Relaxed structures: P3121 GeO2(10-10) on I-42m Zr3GeO8(101)

2 cells of GeO2(10-10) on 2 of Zr3GeO8(101), with [1-210] along [010]; the film is strained by +2.6% and +1.7% in the plane and −1.1% along its normal. The learned potential PET-MAD placed the film on the substrate, for up to three pairs of terminations. DFT then relaxed up to 6 Å on each side of the interface, with the rest of the substrate held and the rest of the film rigid, and the same atoms of each slab alone.

The strained slab of P3121 GeO2(10-10) alone (30 Ge and 60 O atoms), relaxed in r2SCAN+rVV10:
90
Lattice="5.0088 0 0 0 11.5923 0 0 0 33.6" pbc="T T F"
O 4.894 2.575 6.951
O 2.571 9.361 7.401
O 0.117 11.283 7.814
Ge 4.358 1.358 7.909
O 2.686 0.748 8.016
Ge 1.798 10.879 8.042
O 3.8 6.742 8.083
Ge 2.834 8.157 8.657
O 0.893 4.658 8.899
Ge 0.096 6.211 9.105
O 1.357 7.403 9.295
O 1.643 10.085 9.624
O 4.359 2.126 9.695
O 3.972 8.468 9.998
Ge 0.18 3.561 10.074
Ge 0.136 9.727 10.416
O 4.268 5.295 10.636
O 4.21 11.159 10.695
O 1.11 3.286 11.545
O 0.979 9.185 11.836
O 1.874 0.529 11.99
O 1.89 6.325 11.957
Ge 3.531 5.781 12.222
Ge 3.512 11.582 12.225
Ge 1.007 1.891 12.648
Ge 1.007 7.687 12.648
O 4.374 1.348 12.902
O 4.374 7.144 12.902
O 3.664 4.364 13.244
O 3.664 10.16 13.244
O 1.631 2.433 14.187
O 1.631 8.229 14.187
Ge 2.622 3.837 14.543
Ge 2.622 9.633 14.543
O 1.635 5.244 14.895
O 1.635 11.04 14.895
O 3.663 3.304 15.839
O 3.663 9.1 15.839
O 4.373 0.524 16.186
O 4.373 6.32 16.186
Ge 1.008 5.779 16.437
Ge 1.008 11.575 16.437
Ge 3.511 1.891 16.866
Ge 3.511 7.687 16.866
O 1.869 1.348 17.121
O 1.869 7.144 17.121
O 1.16 4.364 17.463
O 1.16 10.16 17.463
O 4.135 2.433 18.406
O 4.135 8.229 18.406
Ge 0.118 3.837 18.761
Ge 0.118 9.633 18.761
O 4.139 5.244 19.114
O 4.139 11.04 19.114
O 1.159 3.304 20.058
O 1.159 9.1 20.058
O 1.869 0.524 20.404
O 1.869 6.32 20.404
Ge 3.512 5.779 20.656
Ge 3.512 11.575 20.656
Ge 1.007 1.891 21.085
Ge 1.007 7.687 21.085
O 4.374 1.348 21.34
O 4.374 7.144 21.34
O 3.664 4.364 21.682
O 3.664 10.16 21.682
O 1.643 2.441 22.613
O 1.643 8.237 22.613
Ge 2.549 3.892 22.949
Ge 2.549 9.688 22.949
O 1.5 5.297 23.13
O 1.5 11.093 23.13
O 3.366 3.501 24.422
O 3.366 9.297 24.422
O 4.231 0.641 24.479
O 4.231 6.437 24.479
Ge 0.826 5.767 24.657
Ge 0.826 11.564 24.657
O 1.677 1.219 25.528
O 1.677 7.015 25.528
O 0.725 4.304 25.648
O 0.725 10.1 25.648
Ge 3.336 0.968 25.971
Ge 4.07 3.86 25.979
Ge 3.336 6.764 25.971
Ge 4.07 9.657 25.979
O 3.915 2.357 26.859
O 3.409 5.237 26.86
O 3.915 8.154 26.859
O 3.409 11.033 26.86

The interface (38 Ge, 124 O and 24 Zr atoms), relaxed in r2SCAN+rVV10:
186
Lattice="5.0088 0 0 0 11.5923 0 0 0 51.2" pbc="T T F"
O 1.464 1.524 6.579
O 3.969 7.32 6.579
O 0.948 4.842 6.913
O 3.452 10.638 6.913
Zr 0.29 3.009 7.243
Zr 2.795 8.805 7.243
Zr 2.461 0.457 7.946
O 3.689 4.409 7.916
Zr 4.965 6.253 7.946
O 1.185 10.205 7.916
O 4.074 1.756 8.409
O 1.57 7.552 8.409
O 1.435 2.845 8.87
O 3.939 8.641 8.87
Ge 2.606 4.138 9.27
Ge 0.102 9.935 9.27
O 1.526 0.383 9.837
O 1.478 5.363 9.826
O 4.031 6.179 9.837
O 3.982 11.159 9.826
Zr 4.998 1.646 10.348
Zr 2.494 7.442 10.348
O 3.621 3.606 10.6
O 1.116 9.402 10.6
O 0.963 3.163 11.377
O 3.467 8.959 11.377
Zr 0.015 5.104 11.504
Zr 2.519 10.9 11.504
O 3.488 1.228 11.656
O 0.983 7.024 11.656
O 1.069 0.769 12.381
O 3.573 6.565 12.381
Zr 2.504 2.743 12.62
Zr 0 8.539 12.62
O 4.023 4.027 13.098
O 1.519 9.823 13.098
O 1.435 4.875 13.19
O 3.94 10.671 13.19
Ge 0 0.386 13.75
Ge 2.504 6.182 13.75
O 3.94 1.693 14.309
O 1.435 7.489 14.309
O 1.519 2.541 14.401
O 4.023 8.337 14.401
Zr 0 3.825 14.879
Zr 2.504 9.621 14.879
O 1.069 0.003 15.119
O 3.573 5.799 15.119
O 0.986 5.339 15.838
O 3.49 11.135 15.838
Zr 2.504 1.468 16.008
Zr 0 7.264 16.008
O 3.49 3.392 16.179
O 0.986 9.188 16.179
O 1.069 2.933 16.898
O 3.573 8.729 16.898
Zr 2.504 4.907 17.137
Zr 0 10.703 17.137
O 1.519 0.395 17.615
O 4.023 6.191 17.615
O 3.94 1.243 17.707
O 1.435 7.039 17.707
Ge 0 2.55 18.267
Ge 2.504 8.346 18.267
O 3.947 3.85 18.808
O 1.409 9.623 18.853
O 3.963 10.503 18.889
O 1.558 4.746 18.958
Zr 2.461 0.245 19.432
Zr 0.014 5.999 19.373
O 1.157 2.215 19.565
O 3.585 7.889 19.596
O 3.513 1.748 20.426
Zr 2.509 3.598 20.525
O 0.972 7.457 20.476
Zr 4.941 9.46 20.498
O 3.615 5.417 20.731
O 0.855 11.457 20.662
O 3.42 10.872 21.336
O 1.221 4.992 21.529
Zr 2.604 6.936 21.64
Zr 4.856 1.202 21.882
O 3.872 8.45 22.046
O 1.469 2.507 22.19
O 1.182 9.429 22.251
O 3.995 3.343 22.638
Ge 2.362 10.717 22.765
Ge 0.16 4.657 22.898
O 4.32 6.155 23.185
O 1.124 0.26 23.36
O 3.518 0.721 23.379
O 1.792 7.007 23.45
Zr 0.168 8.046 23.557
Zr 2.168 2.072 23.994
O 1.494 4.273 24.21
O 2.835 9.76 24.203
O 0.322 2.1 25.007
O 4.779 8.033 25.512
O 3.85 5.296 25.673
Ge 2.198 4.779 25.757
Ge 2.959 10.465 25.788
O 4.659 10.851 25.893
O 2.117 0.428 26.073
Ge 0.348 0.824 26.156
O 2.52 3.134 26.443
Ge 4.735 6.593 26.443
O 1.314 5.893 26.735
O 2.322 9.211 26.829
O 4.661 1.457 27.661
Ge 3.463 2.712 27.917
O 4.117 7.107 27.989
Ge 3.244 8.62 28.181
O 4.229 4.22 28.401
O 4.243 10.016 28.486
O 2.363 2.171 29.179
O 2.143 8.135 29.441
O 1.508 5.289 29.736
O 1.517 11.102 29.718
Ge 4.864 4.762 29.943
Ge 4.893 10.566 29.99
Ge 2.378 0.876 30.384
Ge 2.378 6.672 30.384
O 4.02 0.333 30.639
O 4.02 6.129 30.639
O 4.73 3.349 30.981
O 4.73 9.145 30.981
O 1.754 1.418 31.924
O 1.754 7.214 31.924
Ge 0.763 2.821 32.279
Ge 0.763 8.617 32.279
O 1.75 4.229 32.632
O 1.75 10.025 32.632
O 4.731 2.289 33.576
O 4.731 8.085 33.576
O 4.02 5.305 33.922
O 4.02 11.101 33.922
Ge 2.377 4.763 34.174
Ge 2.377 10.559 34.174
Ge 4.883 0.876 34.603
Ge 4.883 6.672 34.603
O 1.516 0.333 34.858
O 1.516 6.129 34.858
O 2.225 3.349 35.199
O 2.225 9.145 35.199
O 4.258 1.418 36.143
O 4.258 7.214 36.143
Ge 3.267 2.821 36.498
Ge 3.267 8.617 36.498
O 4.254 4.229 36.851
O 4.254 10.025 36.851
O 2.227 2.289 37.795
O 2.227 8.085 37.795
O 1.516 5.305 38.141
O 1.516 11.101 38.141
Ge 4.882 4.763 38.392
Ge 4.882 10.559 38.392
Ge 2.378 0.876 38.822
Ge 2.378 6.672 38.822
O 4.02 0.333 39.076
O 4.02 6.129 39.076
O 4.73 3.349 39.418
O 4.73 9.145 39.418
O 1.742 1.425 40.35
O 1.742 7.221 40.35
Ge 0.836 2.877 40.685
Ge 0.836 8.673 40.685
O 1.885 4.282 40.867
O 1.885 10.078 40.867
O 0.019 2.485 42.159
O 4.163 5.421 42.216
O 0.019 8.281 42.159
O 4.163 11.218 42.216
Ge 2.559 4.752 42.394
Ge 2.559 10.548 42.394
O 1.708 0.203 43.265
O 1.708 6 43.265
O 2.66 3.288 43.385
O 2.66 9.085 43.385
Ge 4.324 2.845 43.716
Ge 0.049 5.748 43.708
Ge 4.324 8.641 43.716
Ge 0.049 11.544 43.708
O 4.479 1.342 44.596
O 4.985 4.221 44.596
O 4.479 7.138 44.596
O 4.985 10.018 44.596

The interface (38 Ge, 124 O and 24 Zr atoms), relaxed in r2SCAN+rVV10:
186
Lattice="5.0088 0 0 0 11.5923 0 0 0 51.84" pbc="T T F"
O 3.509 4.927 6.789
O 1.005 10.723 6.789
O 4.05 1.69 7.346
O 1.545 7.486 7.346
Zr 2.336 0.657 7.376
Zr 4.84 6.453 7.376
O 1.604 2.637 7.56
O 4.109 8.433 7.56
Ge 2.518 4.108 7.993
Ge 0.013 9.904 7.993
O 1.154 5.179 8.507
O 3.659 10.975 8.507
O 1.376 0.505 9.063
Zr 4.896 1.923 9.127
O 3.88 6.301 9.063
Zr 2.392 7.719 9.127
O 3.584 3.72 9.398
O 1.079 9.516 9.398
O 0.989 3.226 10.286
O 3.494 9.022 10.286
O 3.561 1.243 10.53
Zr 4.998 5.121 10.508
O 1.056 7.04 10.53
Zr 2.494 10.917 10.508
O 1.225 0.784 11.517
O 3.729 6.58 11.517
Zr 2.47 2.7 11.595
Zr 4.975 8.496 11.595
O 4.023 4.027 12.072
O 1.519 9.823 12.072
O 1.435 4.875 12.165
O 3.94 10.671 12.165
Ge 0 0.386 12.724
Ge 2.504 6.182 12.724
O 3.94 1.693 13.283
O 1.435 7.489 13.283
O 1.519 2.541 13.376
O 4.023 8.337 13.376
Zr 0 3.825 13.853
Zr 2.504 9.621 13.853
O 1.069 0.003 14.093
O 3.573 5.799 14.093
O 0.986 5.339 14.812
O 3.49 11.135 14.812
Zr 2.504 1.468 14.982
Zr 0 7.264 14.982
O 3.49 3.392 15.153
O 0.986 9.188 15.153
O 1.069 2.933 15.872
O 3.573 8.729 15.872
Zr 2.504 4.907 16.112
Zr 0 10.703 16.112
O 1.519 0.395 16.589
O 4.023 6.191 16.589
O 3.94 1.243 16.682
O 1.435 7.039 16.682
Ge 0 2.55 17.241
Ge 2.504 8.346 17.241
O 3.94 3.857 17.8
O 1.435 9.653 17.8
O 1.519 4.705 17.893
O 4.023 10.501 17.893
Zr 2.504 0.193 18.37
Zr 0 5.989 18.37
O 1.069 2.167 18.61
O 3.573 7.963 18.61
O 1.004 7.483 19.286
O 3.487 1.715 19.368
Zr 2.514 3.645 19.516
Zr 0.02 9.404 19.479
O 0.973 11.35 19.593
O 3.501 5.575 19.72
O 1.077 5.155 20.412
O 3.659 10.873 20.393
Zr 0.016 1.24 20.626
Zr 2.438 7.088 20.668
O 1.562 9.137 21.03
O 1.492 2.563 21.075
O 4.087 8.235 21.146
O 3.916 3.454 21.291
Ge 2.593 10.386 21.72
Ge 0.055 4.697 21.779
O 1.536 0.157 22.066
O 4.152 1.15 22.549
O 4.033 5.928 22.552
O 1.548 6.922 22.58
Zr 2.468 2.32 22.887
O 1.248 4.245 23.005
O 3.7 10.051 23.037
Zr 4.851 8.182 23.053
O 1.064 9.529 23.728
Zr 0.29 11.382 23.781
Zr 2.44 5.659 23.978
O 1.59 1.37 24.272
O 3.171 3.663 24.49
O 3.528 7.67 24.669
O 1.182 5.859 25.449
O 0.149 11.42 25.724
O 0.023 2.616 26.195
Ge 3.348 3.013 26.155
Ge 3.715 8.405 26.338
O 0.445 8.279 26.434
Ge 0.796 1.123 26.687
O 2.479 1.651 26.855
Ge 1.215 6.788 26.927
O 3.261 9.982 26.999
O 3.19 4.487 27.103
O 2.863 7.217 27.323
O 0.27 0.44 28.238
O 0.433 6.044 28.278
Ge 4.18 10.655 28.394
Ge 4.201 4.825 28.503
O 5.007 3.324 28.875
O 0 9.186 28.892
O 3.073 11.186 29.658
O 3.11 5.341 29.751
O 2.324 2.322 30.168
O 2.304 8.095 30.152
Ge 0.677 2.83 30.402
Ge 0.666 8.642 30.397
Ge 3.182 0.934 30.808
Ge 3.182 6.73 30.808
O 4.824 1.476 31.062
O 4.824 7.273 31.062
O 0.525 4.257 31.404
O 0.525 10.053 31.404
O 2.558 0.392 32.347
O 2.558 6.188 32.347
Ge 1.567 4.784 32.703
Ge 1.567 10.581 32.703
O 2.554 3.377 33.056
O 2.554 9.173 33.056
O 0.526 5.317 34
O 0.526 11.113 34
O 4.824 2.301 34.346
O 4.824 8.097 34.346
Ge 3.181 2.842 34.597
Ge 3.181 8.638 34.597
Ge 0.678 0.934 35.027
Ge 0.678 6.73 35.027
O 2.319 1.476 35.281
O 2.319 7.273 35.281
O 3.029 4.257 35.623
O 3.029 10.053 35.623
O 0.053 0.392 36.566
O 0.053 6.188 36.566
Ge 4.071 4.784 36.922
Ge 4.071 10.581 36.922
O 0.049 3.377 37.275
O 0.049 9.173 37.275
O 3.03 5.317 38.218
O 3.03 11.113 38.218
O 2.32 2.301 38.565
O 2.32 8.097 38.565
Ge 0.677 2.842 38.816
Ge 0.677 8.638 38.816
Ge 3.182 0.934 39.245
Ge 3.182 6.73 39.245
O 4.824 1.476 39.5
O 4.824 7.273 39.5
O 0.525 4.257 39.842
O 0.525 10.053 39.842
O 2.546 0.384 40.773
O 2.546 6.18 40.773
Ge 1.64 4.729 41.109
Ge 1.64 10.525 41.109
O 2.689 3.324 41.29
O 2.689 9.12 41.29
O 4.967 2.184 42.639
O 0.823 5.12 42.582
O 4.967 7.98 42.639
O 0.823 10.916 42.582
Ge 3.363 2.853 42.818
Ge 3.363 8.649 42.818
O 2.512 1.606 43.688
O 2.512 7.402 43.688
O 3.464 4.317 43.809
O 3.464 10.113 43.809
Ge 0.853 1.857 44.131
Ge 0.119 4.76 44.139
Ge 0.853 7.653 44.131
Ge 0.119 10.556 44.139
O 0.274 0.467 45.019
O 0.78 3.384 45.02
O 0.274 6.263 45.019
O 0.78 9.18 45.02
